Relaxed structures from a DFT study of C6H6 adsorbed on Ru(10-15)

They can include metastable forms and reference structures, such as a clean host or a free molecule. Learned potentials proposed many of the starting structures, and made any amorphous part.

A slab (C6H6Ru80), relaxed in rev-vdW-DF2 with the first 40 atoms held:
92
Lattice="12.5651 0 0 -1.1695 10.7792 0 0 0 22.5" pbc="T T F"
Ru 6.883 0.747 6
Ru 6.591 3.442 6
Ru 6.299 6.136 6
Ru 6.006 8.831 6
Ru 0.308 0.034 6.134
Ru 0.016 2.728 6.134
Ru -0.276 5.423 6.134
Ru -0.569 8.118 6.134
Ru 4.544 1.856 6.804
Ru 4.252 4.551 6.804
Ru 3.96 7.246 6.804
Ru 3.667 9.941 6.804
Ru 10.535 1.143 6.937
Ru 10.242 3.838 6.937
Ru 9.95 6.533 6.937
Ru 9.657 9.227 6.937
Ru 2.498 0.271 7.607
Ru 2.205 2.966 7.607
Ru 1.913 5.661 7.607
Ru 1.621 8.355 7.607
Ru 8.196 2.252 7.741
Ru 7.903 4.947 7.741
Ru 7.611 7.642 7.741
Ru 7.318 10.337 7.741
Ru 0.159 1.381 8.411
Ru -0.134 4.075 8.411
Ru -0.426 6.77 8.411
Ru -0.718 9.465 8.411
Ru 6.149 0.667 8.544
Ru 5.857 3.362 8.544
Ru 5.564 6.057 8.544
Ru 5.272 8.752 8.544
Ru 10.385 2.49 9.214
Ru 10.092 5.185 9.214
Ru 9.8 7.88 9.214
Ru 9.508 10.574 9.214
Ru 3.81 1.777 9.348
Ru 3.518 4.471 9.348
Ru 3.225 7.166 9.348
Ru 2.933 9.861 9.348
Ru 8.348 0.909 10.007
Ru 8.058 3.601 10.009
Ru 7.763 6.293 10.006
Ru 7.464 8.989 10
Ru 1.767 0.191 10.123
Ru 1.479 2.883 10.118
Ru 1.185 5.584 10.118
Ru 0.89 8.275 10.123
Ru 6.006 2.016 10.793
Ru 5.713 4.712 10.794
Ru 5.42 7.405 10.792
Ru 5.124 10.099 10.792
Ru 11.973 1.291 10.949
Ru 11.672 3.993 10.939
Ru 11.386 6.697 10.95
Ru 11.107 9.386 10.923
Ru 3.929 0.43 11.646
Ru 3.639 3.122 11.641
Ru 3.346 5.815 11.643
Ru 3.053 8.508 11.645
Ru 9.63 2.405 11.741
Ru 9.336 5.107 11.742
Ru 9.031 7.786 11.718
Ru 8.736 10.5 11.717
Ru 1.593 1.566 12.322
Ru 1.284 4.228 12.321
Ru 1.015 6.895 12.322
Ru 0.73 9.621 12.318
Ru 7.551 0.821 12.469
Ru 7.256 3.515 12.472
Ru 6.965 6.21 12.47
Ru 6.667 8.904 12.466
Ru 11.897 2.679 13.081
Ru 11.609 5.324 13.081
Ru 11.304 8.037 13.146
Ru 11.01 10.745 13.146
Ru 5.32 1.941 13.229
Ru 5.029 4.636 13.231
Ru 4.739 7.33 13.228
Ru 4.447 10.028 13.228
H 8.993 7.883 14.915
C 9.89 8.506 14.912
C 9.72 9.95 14.909
H 8.703 10.346 14.9
C -0.281 8.788 15.117
C -0.454 10.242 15.121
C 11.976 0.014 15.291
H 1.592 0.081 15.326
C 11.147 7.944 15.292
H 0.717 8.392 15.312
H 11.818 1.016 15.693
H 11.233 6.934 15.695

A slab (C6H6Ru80), relaxed in rev-vdW-DF2 with the first 40 atoms held:
92
Lattice="12.5651 0 0 -1.1695 10.7792 0 0 0 22.5" pbc="T T F"
Ru 6.883 0.747 6
Ru 6.591 3.442 6
Ru 6.299 6.136 6
Ru 6.006 8.831 6
Ru 0.308 0.034 6.134
Ru 0.016 2.728 6.134
Ru -0.276 5.423 6.134
Ru -0.569 8.118 6.134
Ru 4.544 1.856 6.804
Ru 4.252 4.551 6.804
Ru 3.96 7.246 6.804
Ru 3.667 9.941 6.804
Ru 10.535 1.143 6.937
Ru 10.242 3.838 6.937
Ru 9.95 6.533 6.937
Ru 9.657 9.227 6.937
Ru 2.498 0.271 7.607
Ru 2.205 2.966 7.607
Ru 1.913 5.661 7.607
Ru 1.621 8.355 7.607
Ru 8.196 2.252 7.741
Ru 7.903 4.947 7.741
Ru 7.611 7.642 7.741
Ru 7.318 10.337 7.741
Ru 0.159 1.381 8.411
Ru -0.134 4.075 8.411
Ru -0.426 6.77 8.411
Ru -0.718 9.465 8.411
Ru 6.149 0.667 8.544
Ru 5.857 3.362 8.544
Ru 5.564 6.057 8.544
Ru 5.272 8.752 8.544
Ru 10.385 2.49 9.214
Ru 10.092 5.185 9.214
Ru 9.8 7.88 9.214
Ru 9.508 10.574 9.214
Ru 3.81 1.777 9.348
Ru 3.518 4.471 9.348
Ru 3.225 7.166 9.348
Ru 2.933 9.861 9.348
Ru 8.351 0.906 10.01
Ru 8.056 3.598 10.006
Ru 7.757 6.295 10
Ru 7.471 8.993 10.007
Ru 1.771 0.188 10.118
Ru 1.478 2.889 10.118
Ru 1.182 5.581 10.123
Ru 0.89 8.275 10.122
Ru 6.006 2.017 10.794
Ru 5.712 4.71 10.792
Ru 5.417 7.404 10.792
Ru 5.129 10.1 10.793
Ru 11.965 1.298 10.939
Ru 11.4 6.691 10.923
Ru 11.096 9.375 10.948
Ru 11.678 4.002 10.95
Ru 3.931 0.427 11.641
Ru 3.639 3.12 11.643
Ru 3.345 5.813 11.645
Ru 3.052 8.514 11.646
Ru 9.629 2.412 11.742
Ru 9.324 5.091 11.718
Ru 9.028 7.804 11.718
Ru 8.753 10.489 11.741
Ru 1.577 1.532 12.321
Ru 1.308 4.2 12.322
Ru 1.024 6.927 12.319
Ru 0.716 9.65 12.322
Ru 7.549 0.821 12.472
Ru 7.258 3.516 12.47
Ru 6.96 6.209 12.467
Ru 6.673 8.905 12.469
Ru 11.902 2.629 13.08
Ru 11.598 5.342 13.146
Ru 11.304 8.05 13.145
Ru 11.019 10.763 13.08
Ru 5.321 1.94 13.23
Ru 5.031 4.636 13.228
Ru 4.739 7.333 13.227
Ru 4.443 10.026 13.229
H 9.341 5.128 14.95
C 10.22 5.774 14.927
C 10.011 7.213 14.908
H 8.984 7.582 14.888
C 0.041 6.133 15.107
C -0.172 7.581 15.118
C 11.498 5.254 15.297
H 1.054 5.764 15.285
C 11.071 8.091 15.286
H 0.687 8.222 15.327
H 11.622 4.249 15.705
H 10.88 9.089 15.685

A slab (C6H6Ru80), relaxed in rev-vdW-DF2 with the first 40 atoms held:
92
Lattice="12.5651 0 0 -1.1695 10.7792 0 0 0 22.5" pbc="T T F"
Ru 6.883 0.747 6
Ru 6.591 3.442 6
Ru 6.299 6.136 6
Ru 6.006 8.831 6
Ru 0.308 0.034 6.134
Ru 0.016 2.728 6.134
Ru -0.276 5.423 6.134
Ru -0.569 8.118 6.134
Ru 4.544 1.856 6.804
Ru 4.252 4.551 6.804
Ru 3.96 7.246 6.804
Ru 3.667 9.941 6.804
Ru 10.535 1.143 6.937
Ru 10.242 3.838 6.937
Ru 9.95 6.533 6.937
Ru 9.657 9.227 6.937
Ru 2.498 0.271 7.607
Ru 2.205 2.966 7.607
Ru 1.913 5.661 7.607
Ru 1.621 8.355 7.607
Ru 8.196 2.252 7.741
Ru 7.903 4.947 7.741
Ru 7.611 7.642 7.741
Ru 7.318 10.337 7.741
Ru 0.159 1.381 8.411
Ru -0.134 4.075 8.411
Ru -0.426 6.77 8.411
Ru -0.718 9.465 8.411
Ru 6.149 0.667 8.544
Ru 5.857 3.362 8.544
Ru 5.564 6.057 8.544
Ru 5.272 8.752 8.544
Ru 10.385 2.49 9.214
Ru 10.092 5.185 9.214
Ru 9.8 7.88 9.214
Ru 9.508 10.574 9.214
Ru 3.81 1.777 9.348
Ru 3.518 4.471 9.348
Ru 3.225 7.166 9.348
Ru 2.933 9.861 9.348
Ru 8.343 0.906 10.027
Ru 8.054 3.602 10.012
Ru 7.766 6.296 10.004
Ru 7.469 8.989 10.013
Ru 1.766 0.191 10.112
Ru 1.474 2.889 10.112
Ru 1.185 5.582 10.112
Ru 0.891 8.273 10.112
Ru 6.001 2.017 10.778
Ru 5.713 4.71 10.788
Ru 5.42 7.407 10.789
Ru 5.125 10.1 10.777
Ru 11.969 1.299 10.934
Ru 11.678 3.994 10.932
Ru 11.387 6.689 10.932
Ru 11.094 9.383 10.934
Ru 3.907 0.423 11.613
Ru 3.622 3.114 11.646
Ru 3.037 8.514 11.648
Ru 9.636 2.411 11.73
Ru 9.337 5.103 11.743
Ru 3.344 5.816 11.659
Ru 9.046 7.798 11.743
Ru 8.76 10.491 11.729
Ru 1.577 1.532 12.322
Ru 1.284 4.232 12.325
Ru 0.993 6.922 12.326
Ru 0.704 9.617 12.324
Ru 7.269 3.538 12.451
Ru 6.977 6.212 12.461
Ru 6.685 8.888 12.452
Ru 7.584 0.827 12.563
Ru 11.889 2.653 13.079
Ru 11.592 5.347 13.079
Ru 11.3 8.043 13.08
Ru 11.013 10.739 13.082
Ru 5.014 4.672 13.213
Ru 4.731 7.293 13.214
Ru 5.235 2.004 13.274
Ru 4.377 9.947 13.277
C 7.902 0.179 14.741
C 7.713 1.589 14.75
H 8.594 2.234 14.807
H 7.751 10.567 14.8
C 6.422 2.156 15.13
C 5.634 10.071 15.116
C 5.324 1.278 15.381
C 4.348 10.626 15.388
H 6.409 3.173 15.526
H 5.888 9.078 15.491
H 4.415 1.674 15.844
H 3.584 10.005 15.865

A slab (C6H6Ru80), relaxed in rev-vdW-DF2 with the first 40 atoms held:
92
Lattice="12.5651 0 0 -1.1695 10.7792 0 0 0 22.5" pbc="T T F"
Ru 6.883 0.747 6
Ru 6.591 3.442 6
Ru 6.299 6.136 6
Ru 6.006 8.831 6
Ru 0.308 0.034 6.134
Ru 0.016 2.728 6.134
Ru -0.276 5.423 6.134
Ru -0.569 8.118 6.134
Ru 4.544 1.856 6.804
Ru 4.252 4.551 6.804
Ru 3.96 7.246 6.804
Ru 3.667 9.941 6.804
Ru 10.535 1.143 6.937
Ru 10.242 3.838 6.937
Ru 9.95 6.533 6.937
Ru 9.657 9.227 6.937
Ru 2.498 0.271 7.607
Ru 2.205 2.966 7.607
Ru 1.913 5.661 7.607
Ru 1.621 8.355 7.607
Ru 8.196 2.252 7.741
Ru 7.903 4.947 7.741
Ru 7.611 7.642 7.741
Ru 7.318 10.337 7.741
Ru 0.159 1.381 8.411
Ru -0.134 4.075 8.411
Ru -0.426 6.77 8.411
Ru -0.718 9.465 8.411
Ru 6.149 0.667 8.544
Ru 5.857 3.362 8.544
Ru 5.564 6.057 8.544
Ru 5.272 8.752 8.544
Ru 10.385 2.49 9.214
Ru 10.092 5.185 9.214
Ru 9.8 7.88 9.214
Ru 9.508 10.574 9.214
Ru 3.81 1.777 9.348
Ru 3.518 4.471 9.348
Ru 3.225 7.166 9.348
Ru 2.933 9.861 9.348
Ru 8.347 0.906 10.005
Ru 8.058 3.6 10.007
Ru 7.761 6.293 10.003
Ru 7.469 8.99 9.997
Ru 1.763 0.191 10.118
Ru 1.483 2.885 10.121
Ru 1.189 5.582 10.12
Ru 0.889 8.284 10.13
Ru 6.002 2.015 10.792
Ru 5.712 4.711 10.794
Ru 5.418 7.406 10.794
Ru 5.124 10.098 10.793
Ru 11.971 1.306 10.919
Ru 11.671 3.993 10.934
Ru 11.379 6.683 10.93
Ru 11.101 9.379 10.919
Ru 3.937 0.423 11.646
Ru 3.639 3.124 11.644
Ru 3.348 5.812 11.645
Ru 3.053 8.515 11.647
Ru 9.627 2.402 11.745
Ru 9.333 5.107 11.743
Ru 9.027 7.793 11.729
Ru 8.746 10.483 11.738
Ru 1.588 1.571 12.315
Ru 1.283 4.224 12.319
Ru 0.994 6.892 12.313
Ru 0.703 9.616 12.399
Ru 7.555 0.823 12.469
Ru 7.26 3.515 12.468
Ru 6.968 6.21 12.47
Ru 6.68 8.903 12.465
Ru 11.887 2.684 13.073
Ru 11.608 5.313 13.078
Ru 11.298 8.023 13.119
Ru 10.921 10.763 13.102
Ru 5.325 1.936 13.226
Ru 5.036 4.635 13.232
Ru 4.737 7.336 13.227
Ru 4.462 10.028 13.23
C 0.887 9.332 14.641
H 2.306 0.709 14.792
H 1.96 9.154 14.756
C 0.407 10.671 14.755
C -0.031 8.231 14.96
C 0.214 0.17 15.133
C 10.682 9.861 15.239
H 0.411 7.286 15.283
C 11.161 8.499 15.261
H -0.03 1.153 15.543
H 9.67 10.059 15.596
H 10.543 7.733 15.734
